Relaxed structures from a DFT study of a free-standing (110) film of 16 cation layers cut from zinc blende (F-43m) GaN; indexed on a 4.5 × 4.5 × 4.5 Å cell, bare

They can include metastable forms, forms that only their symmetry keeps from distorting, and reference structures, such as a clean host or a free molecule. Many lattices were held, and may come from another functional. Learned potentials proposed many of the starting structures, and made any amorphous part.

A film (16 Ga and 16 N atoms), relaxed in r2SCAN+rVV10:
32
Lattice="3.1827 0 0 0 4.501 0 0 0 37.9" pbc="T T F"
N 1.6 3.395 6.996
Ga 0.008 4.299 7.226
N 0.008 1.152 8.605
Ga 1.599 2.255 8.567
Ga 0.008 0.011 10.22
N 1.599 3.385 10.2
N 0.007 1.143 11.798
Ga 1.598 2.269 11.791
Ga 0.007 0.015 13.387
N 1.598 3.391 13.386
N 0.006 1.141 14.976
Ga 1.598 2.266 14.975
Ga 0.006 0.015 16.565
N 1.598 3.391 16.566
N 0.007 1.141 18.155
Ga 1.598 2.265 18.155
Ga 0.007 0.014 19.745
N 1.599 3.391 19.745
N 0.007 1.14 21.334
Ga 1.598 2.264 21.334
Ga 0.007 0.014 22.925
N 1.599 3.39 22.924
N 0.008 1.139 24.514
Ga 1.599 2.263 24.512
Ga 0.009 0.016 26.109
N 1.6 3.391 26.102
N 0.009 1.132 27.7
Ga 1.601 2.258 27.68
Ga 0.01 0.001 29.333
N 1.602 3.399 29.294
Ga 1.603 2.046 30.673
N 0.012 1.141 30.904
